Relaxed structures: Fm-3m CsF(110) on Pbam Ca2SnO4(010)

3 cells of CsF(110) on 4 of Ca2SnO4(010), with [001] along [100]; the film is strained by +3.5% and −3.4% in the plane and −0.7% along its normal. The learned potential PET-MAD placed the film on the substrate, for up to three pairs of terminations. DFT then relaxed up to 6 Å on each side of the interface, with the rest of the substrate held and the rest of the film rigid, and the same atoms of each slab alone.

The interface (32 Ca, 27 Cs, 27 F, 64 O and 16 Sn atoms), relaxed in r2SCAN+rVV10:
166
Lattice="0 5.7479 0 -13.0717 0 0 0 0 50.4" pbc="T T F"
O -11.44 3.879 6.708
O -8.172 3.879 6.708
O -4.905 3.879 6.708
O -1.637 3.879 6.708
Ca -9.806 5.237 6.944
Ca -6.538 5.237 6.944
Ca -3.27 5.237 6.944
Ca -0.002 5.237 6.944
O -9.804 1.515 8.013
O -6.536 1.515 8.013
O -3.268 1.515 8.013
O 0 1.515 8.013
Sn -11.438 2.851 8.443
Sn -8.17 2.851 8.443
Sn -4.902 2.851 8.443
Sn -1.634 2.851 8.443
O -9.804 4.139 9.023
O -6.537 4.139 9.023
O -3.269 4.139 9.023
O -0.001 4.139 9.023
Ca -9.803 0.41 10.265
Ca -6.535 0.41 10.265
Ca -3.267 0.41 10.265
Ca 0.001 0.41 10.265
O -11.438 2.075 10.325
O -8.17 2.075 10.325
O -4.902 2.075 10.325
O -1.634 2.075 10.325
O -11.439 4.96 11.442
O -8.171 4.96 11.442
O -4.903 4.96 11.442
O -1.635 4.96 11.442
Ca -9.804 3.277 11.538
Ca -6.536 3.277 11.538
Ca -3.268 3.277 11.538
Ca 0 3.277 11.538
O -9.804 1.305 12.822
O -6.536 1.305 12.822
O -3.268 1.305 12.822
O 0 1.305 12.822
Sn -11.438 0 13.297
Sn -8.17 0 13.297
Sn -4.902 0 13.297
Sn -1.634 0 13.297
O -9.804 4.443 13.772
O -6.536 4.443 13.772
O -3.268 4.443 13.772
O 0 4.443 13.772
Ca -9.804 2.471 15.056
Ca -6.536 2.471 15.056
Ca -3.268 2.471 15.056
Ca 0 2.471 15.056
O -11.438 0.786 15.167
O -8.17 0.786 15.167
O -4.902 0.786 15.167
O -1.634 0.786 15.167
O -11.438 3.66 16.267
O -8.17 3.66 16.267
O -4.902 3.66 16.267
O -1.634 3.66 16.267
Ca -9.804 5.345 16.378
Ca -6.536 5.345 16.378
Ca -3.268 5.345 16.378
Ca 0 5.345 16.378
O -9.804 1.569 17.662
O -6.536 1.569 17.662
O -3.268 1.569 17.662
O 0 1.569 17.662
Sn -11.438 2.874 18.137
Sn -8.17 2.874 18.137
Sn -4.902 2.874 18.137
Sn -1.634 2.874 18.137
O -9.804 4.179 18.612
O -6.536 4.179 18.612
O -3.268 4.179 18.612
O 0 4.179 18.612
Ca -9.812 0.412 19.913
Ca -6.535 0.398 19.902
Ca -3.259 0.411 19.915
Ca 0 0.412 19.918
O -11.45 2.098 20.004
O -8.181 2.081 19.992
O -4.89 2.081 19.992
O -1.622 2.098 20.004
O -8.186 4.93 21.088
O -4.884 4.929 21.092
Ca -6.536 3.249 21.192
Ca -9.817 3.293 21.166
Ca -3.253 3.293 21.165
Ca 0 3.304 21.199
O -11.457 4.98 21.162
O -1.615 4.979 21.166
O -6.534 1.222 22.343
O -9.797 1.297 22.425
O -3.272 1.296 22.431
O -0.003 1.329 22.504
Sn -8.141 5.726 22.943
Sn -4.933 5.724 22.948
Sn -11.42 0.048 23.034
Sn -1.648 0.047 23.04
O -6.537 4.34 23.402
O -9.819 4.445 23.454
O -3.25 4.447 23.463
O -13.07 4.508 23.555
Ca -9.682 2.442 24.515
Ca -3.387 2.438 24.504
Ca 0 2.472 24.596
O -8.1 0.943 24.666
O -4.972 0.934 24.675
O -11.37 1.063 24.815
O -1.7 1.055 24.832
Ca -6.532 2.483 24.784
F -8.317 2.99 26.382
F -4.732 3.009 26.359
F -13.029 2.856 26.835
Cs -13 5.65 26.895
Cs -8.727 5.666 27.04
Cs -4.092 5.651 26.979
Cs -10.85 2.804 28.864
Cs -6.444 2.843 28.854
Cs -2.057 2.8 28.905
F -6.415 5.726 29
F -10.84 5.689 29.113
F -2.044 5.687 29.135
F -12.98 2.808 30.943
F -8.635 2.82 30.933
F -4.27 2.821 30.951
Cs -8.607 5.694 31.049
Cs -12.97 5.682 31.085
Cs -4.272 5.694 31.055
Cs -10.798 2.816 33.105
Cs -6.441 2.816 33.105
Cs -2.083 2.816 33.105
F -10.798 5.689 33.105
F -6.441 5.689 33.105
F -2.083 5.689 33.105
F -12.976 2.816 35.195
F -8.619 2.816 35.195
F -4.262 2.816 35.195
Cs -12.976 5.689 35.195
Cs -8.619 5.689 35.195
Cs -4.262 5.689 35.195
Cs -10.798 2.816 37.285
Cs -6.441 2.816 37.285
Cs -2.083 2.816 37.285
F -10.798 5.689 37.285
F -6.441 5.689 37.285
F -2.083 5.689 37.285
F -12.973 2.82 39.305
F -8.616 2.82 39.305
F -4.258 2.82 39.305
Cs -12.981 5.693 39.403
Cs -8.624 5.693 39.403
Cs -4.267 5.693 39.403
Cs -10.791 2.824 41.45
Cs -6.434 2.824 41.45
Cs -2.076 2.824 41.45
F -10.803 5.699 41.672
F -6.446 5.699 41.672
F -2.089 5.699 41.672
F -12.968 2.821 43.334
F -8.611 2.821 43.334
F -4.254 2.821 43.334
Cs -12.982 5.697 43.605
Cs -8.625 5.697 43.605
Cs -4.268 5.697 43.605

The strained slab of Fm-3m CsF(110) alone (27 Cs and 27 F atoms), relaxed in r2SCAN+rVV10:
54
Lattice="0 5.7479 0 -13.0717 0 0 0 0 30.24" pbc="T T F"
Cs -12.968 5.691 6.718
Cs -8.611 5.691 6.718
Cs -4.254 5.691 6.718
F -12.964 2.815 6.968
F -8.607 2.815 6.968
F -4.249 2.815 6.968
F -10.789 5.694 8.643
F -6.431 5.694 8.643
F -2.074 5.694 8.643
Cs -10.786 2.818 8.85
Cs -6.429 2.818 8.85
Cs -2.072 2.818 8.85
Cs -12.966 5.691 10.909
Cs -8.608 5.691 10.909
Cs -4.251 5.691 10.909
F -12.967 2.818 10.99
F -8.61 2.818 10.99
F -4.253 2.818 10.99
Cs -10.788 2.815 13.021
Cs -6.431 2.815 13.021
Cs -2.073 2.815 13.021
F -10.788 5.689 13.021
F -6.431 5.689 13.021
F -2.073 5.689 13.021
F -12.966 2.815 15.111
F -8.609 2.815 15.111
F -4.252 2.815 15.111
Cs -12.966 5.689 15.111
Cs -8.609 5.689 15.111
Cs -4.252 5.689 15.111
Cs -10.788 2.815 17.202
Cs -6.431 2.815 17.202
Cs -2.073 2.815 17.202
F -10.788 5.689 17.202
F -6.431 5.689 17.202
F -2.073 5.689 17.202
F -12.963 2.819 19.221
F -8.606 2.819 19.221
F -4.248 2.819 19.221
Cs -12.971 5.692 19.319
Cs -8.614 5.692 19.319
Cs -4.257 5.692 19.319
Cs -10.781 2.823 21.367
Cs -6.423 2.823 21.367
Cs -2.066 2.823 21.367
F -10.793 5.699 21.589
F -6.436 5.699 21.589
F -2.079 5.699 21.589
F -12.958 2.82 23.25
F -8.601 2.82 23.25
F -4.244 2.82 23.25
Cs -12.972 5.696 23.521
Cs -8.615 5.696 23.521
Cs -4.258 5.696 23.521

The interface (32 Ca, 27 Cs, 27 F, 64 O and 16 Sn atoms), relaxed in r2SCAN+rVV10:
166
Lattice="0 5.7479 0 -13.0717 0 0 0 0 50.4" pbc="T T F"
O -11.438 0.706 6.921
O -8.17 0.706 6.921
O -4.902 0.706 6.921
O -1.634 0.706 6.921
Ca -9.803 2.175 6.924
Ca -6.535 2.175 6.924
Ca -3.267 2.175 6.924
Ca 0.001 2.175 6.924
O -11.438 3.589 7.9
O -8.17 3.589 7.9
O -4.902 3.589 7.9
O -1.634 3.589 7.9
Ca -9.803 5.294 8.049
Ca -6.535 5.294 8.049
Ca -3.267 5.294 8.049
Ca 0.001 5.294 8.049
O -9.804 1.556 9.369
O -6.537 1.556 9.369
O -3.269 1.556 9.369
O -0.001 1.556 9.369
Sn -11.438 2.86 9.805
Sn -8.17 2.86 9.805
Sn -4.902 2.86 9.805
Sn -1.634 2.86 9.805
O -9.804 4.165 10.279
O -6.536 4.165 10.279
O -3.268 4.165 10.279
O 0 4.165 10.279
Ca -9.804 0.403 11.562
Ca -6.536 0.403 11.562
Ca -3.268 0.403 11.562
Ca 0 0.403 11.562
O -11.438 2.088 11.674
O -8.17 2.088 11.674
O -4.902 2.088 11.674
O -1.634 2.088 11.674
O -11.438 4.962 12.773
O -8.17 4.962 12.773
O -4.902 4.962 12.773
O -1.634 4.962 12.773
Ca -9.804 3.277 12.885
Ca -6.536 3.277 12.885
Ca -3.268 3.277 12.885
Ca 0 3.277 12.885
O -9.804 1.305 14.168
O -6.536 1.305 14.168
O -3.268 1.305 14.168
O 0 1.305 14.168
Sn -11.438 0 14.643
Sn -8.17 0 14.643
Sn -4.902 0 14.643
Sn -1.634 0 14.643
O -9.804 4.443 15.119
O -6.536 4.443 15.119
O -3.268 4.443 15.119
O 0 4.443 15.119
Ca -9.804 2.471 16.402
Ca -6.536 2.471 16.402
Ca -3.268 2.471 16.402
Ca 0 2.471 16.402
O -11.438 0.786 16.514
O -8.17 0.786 16.514
O -4.902 0.786 16.514
O -1.634 0.786 16.514
O -11.438 3.66 17.613
O -8.17 3.66 17.613
O -4.902 3.66 17.613
O -1.634 3.66 17.613
Ca -9.804 5.345 17.725
Ca -6.536 5.345 17.725
Ca -3.268 5.345 17.725
Ca 0 5.345 17.725
O -9.804 1.569 19.008
O -6.536 1.569 19.008
O -3.268 1.569 19.008
O 0 1.569 19.008
Sn -11.438 2.874 19.484
Sn -8.17 2.874 19.484
Sn -4.902 2.874 19.484
Sn -1.634 2.874 19.484
O -9.802 4.183 19.933
O -6.541 4.172 19.925
O -3.263 4.172 19.925
O -0.002 4.183 19.933
Ca -6.563 0.408 21.147
Ca -3.24 0.408 21.147
Ca -13.06 0.393 21.228
Ca -9.816 0.393 21.228
O -11.438 2.096 21.365
O -8.174 2.101 21.363
O -4.902 2.092 21.356
O -1.63 2.101 21.363
O -4.902 4.998 22.257
O -11.438 4.96 22.439
O -8.157 4.994 22.41
O -1.647 4.993 22.41
Ca -9.799 3.265 22.645
Ca -6.533 3.297 22.573
Ca -3.271 3.297 22.573
Ca -0.004 3.264 22.645
O -13.057 1.288 23.942
O -9.818 1.289 23.941
O -6.53 1.363 23.908
O -3.274 1.363 23.909
Sn -4.902 0.07 24.069
Sn -8.174 0.027 24.288
Sn -1.63 0.026 24.288
Sn -11.437 5.728 24.324
O -6.439 4.59 24.65
O -3.365 4.589 24.649
O -9.758 4.481 24.729
O -0.046 4.482 24.728
F -7.997 0.405 26.322
F -1.808 0.403 26.323
F -11.437 0.29 26.399
Cs -11.44 3.038 26.656
Cs -7.296 3.064 26.749
Cs -2.515 3.06 26.747
Cs -4.895 0.132 28.503
Cs -9.413 0.158 28.75
Cs -0.386 0.158 28.747
F -4.904 3.005 28.679
F -9.319 3.043 28.918
F -0.492 3.043 28.916
F -6.98 0.137 30.595
F -2.818 0.137 30.6
Cs -7.061 3.011 30.807
Cs -2.746 3.012 30.808
F -11.438 0.154 30.919
Cs -11.442 3.026 30.895
Cs -9.261 0.141 32.888
Cs -4.904 0.141 32.888
Cs -0.547 0.141 32.888
F -9.261 3.015 32.888
F -4.904 3.015 32.888
F -0.547 3.015 32.888
F -11.44 0.141 34.978
F -7.083 0.141 34.978
F -2.726 0.141 34.978
Cs -11.44 3.015 34.978
Cs -7.083 3.015 34.978
Cs -2.726 3.015 34.978
Cs -9.261 0.141 37.068
Cs -4.904 0.141 37.068
Cs -0.547 0.141 37.068
F -9.261 3.015 37.068
F -4.904 3.015 37.068
F -0.547 3.015 37.068
F -11.437 0.146 39.088
F -7.079 0.146 39.088
F -2.722 0.146 39.088
Cs -11.445 3.019 39.186
Cs -7.088 3.019 39.186
Cs -2.73 3.019 39.186
Cs -9.254 0.149 41.233
Cs -4.897 0.149 41.233
Cs -0.54 0.149 41.233
F -9.267 3.025 41.456
F -4.91 3.025 41.456
F -0.552 3.025 41.456
F -11.432 0.146 43.117
F -7.075 0.146 43.117
F -2.717 0.146 43.117
Cs -11.446 3.023 43.388
Cs -7.088 3.023 43.388
Cs -2.731 3.023 43.388

The interface (32 Ca, 27 Cs, 27 F, 64 O and 16 Sn atoms), relaxed in r2SCAN+rVV10:
166
Lattice="0 5.7479 0 -13.0717 0 0 0 0 50.4" pbc="T T F"
O -9.804 1.084 6.679
O -6.536 1.084 6.679
O -3.268 1.084 6.679
O 0 1.084 6.679
Sn -11.439 5.712 7.29
Sn -8.171 5.712 7.29
Sn -4.903 5.712 7.29
Sn -1.635 5.712 7.29
O -9.804 4.421 7.658
O -6.536 4.421 7.658
O -3.268 4.421 7.658
O 0 4.421 7.658
Ca -9.804 2.467 8.86
Ca -6.536 2.467 8.86
Ca -3.268 2.467 8.86
Ca 0 2.467 8.86
O -11.439 0.795 9.115
O -8.171 0.795 9.115
O -4.904 0.795 9.115
O -1.635 0.795 9.115
O -11.44 3.655 10.126
O -8.172 3.655 10.126
O -4.904 3.655 10.126
O -1.636 3.655 10.126
Ca -9.805 5.342 10.312
Ca -6.537 5.342 10.312
Ca -3.269 5.342 10.312
Ca -0.001 5.342 10.312
O -9.804 1.569 11.558
O -6.536 1.569 11.558
O -3.268 1.569 11.558
O 0 1.569 11.558
Sn -11.438 2.874 12
Sn -8.17 2.874 12
Sn -4.902 2.874 12
Sn -1.634 2.874 12
O -9.804 4.179 12.475
O -6.536 4.179 12.475
O -3.268 4.179 12.475
O 0 4.179 12.475
Ca -9.804 0.403 13.759
Ca -6.536 0.403 13.759
Ca -3.268 0.403 13.759
Ca 0 0.403 13.759
O -11.438 2.088 13.87
O -8.17 2.088 13.87
O -4.902 2.088 13.87
O -1.634 2.088 13.87
O -11.438 4.962 14.97
O -8.17 4.962 14.97
O -4.902 4.962 14.97
O -1.634 4.962 14.97
Ca -9.804 3.277 15.081
Ca -6.536 3.277 15.081
Ca -3.268 3.277 15.081
Ca 0 3.277 15.081
O -9.804 1.305 16.365
O -6.536 1.305 16.365
O -3.268 1.305 16.365
O 0 1.305 16.365
Sn -11.438 0 16.84
Sn -8.17 0 16.84
Sn -4.902 0 16.84
Sn -1.634 0 16.84
O -9.804 4.443 17.316
O -6.536 4.443 17.316
O -3.268 4.443 17.316
O 0 4.443 17.316
Ca -9.804 2.471 18.599
Ca -6.536 2.471 18.599
Ca -3.268 2.471 18.599
Ca 0 2.471 18.599
O -11.438 0.786 18.711
O -8.17 0.786 18.711
O -4.902 0.786 18.711
O -1.634 0.786 18.711
O -11.436 3.662 19.781
O -8.157 3.657 19.798
O -4.902 3.654 19.81
O -1.645 3.657 19.798
Ca -9.8 5.342 19.899
Ca -6.533 5.345 19.916
Ca -3.27 5.345 19.916
Ca -0.003 5.342 19.898
O -9.796 1.585 21.18
O -6.533 1.578 21.225
O -3.27 1.578 21.223
O -0.006 1.586 21.177
Sn -11.438 2.892 21.651
Sn -8.167 2.89 21.676
Sn -4.901 2.887 21.688
Sn -1.634 2.891 21.676
O -9.793 4.189 22.097
O -6.53 4.198 22.133
O -3.274 4.197 22.13
O -0.006 4.189 22.093
Ca -0.009 0.44 23.346
Ca -9.791 0.44 23.35
Ca -6.534 0.432 23.415
Ca -3.269 0.432 23.411
O -11.437 2.16 23.537
O -8.178 2.159 23.584
O -4.901 2.151 23.596
O -1.623 2.159 23.581
O -11.438 5.118 24.465
Ca -13.013 3.532 24.624
Ca -9.862 3.532 24.614
Ca -6.555 3.517 24.634
Ca -3.24 3.519 24.637
O -8.207 5.084 24.638
O -1.594 5.083 24.61
O -4.898 5.094 24.715
F -11.41 3.059 26.483
F -6.926 3.02 26.817
F -2.715 3.029 26.796
Cs -6.902 0.216 27.071
Cs -2.697 0.226 27.08
Cs -11.324 0.271 27.067
Cs -9.129 3.102 28.9
Cs -4.807 3.085 28.948
Cs -0.477 3.097 28.897
F -9.152 0.219 29.091
F -0.439 0.214 29.072
F -4.8 0.199 29.22
F -11.34 3.099 30.957
F -7.028 3.099 31.021
F -2.58 3.093 31.025
Cs -11.335 0.225 31.108
Cs -6.99 0.226 31.129
Cs -2.607 0.219 31.126
F -9.157 0.225 33.158
F -4.8 0.225 33.158
F -0.442 0.225 33.158
Cs -9.157 3.099 33.158
Cs -4.8 3.099 33.158
Cs -0.442 3.099 33.158
Cs -11.335 0.225 35.248
Cs -6.978 0.225 35.248
Cs -2.621 0.225 35.248
F -11.335 3.099 35.248
F -6.978 3.099 35.248
F -2.621 3.099 35.248
F -9.157 0.225 37.338
F -4.8 0.225 37.338
F -0.442 0.225 37.338
Cs -9.157 3.099 37.338
Cs -4.8 3.099 37.338
Cs -0.442 3.099 37.338
F -11.332 3.103 39.358
F -6.975 3.103 39.358
F -2.618 3.103 39.358
Cs -11.34 0.229 39.456
Cs -6.983 0.229 39.456
Cs -2.626 0.229 39.456
Cs -9.15 3.107 41.503
Cs -4.793 3.107 41.503
Cs -0.435 3.107 41.503
F -9.162 0.234 41.725
F -4.805 0.234 41.725
F -0.448 0.234 41.725
F -11.327 3.104 43.387
F -6.97 3.104 43.387
F -2.613 3.104 43.387
Cs -11.341 0.232 43.658
Cs -6.984 0.232 43.658
Cs -2.627 0.232 43.658
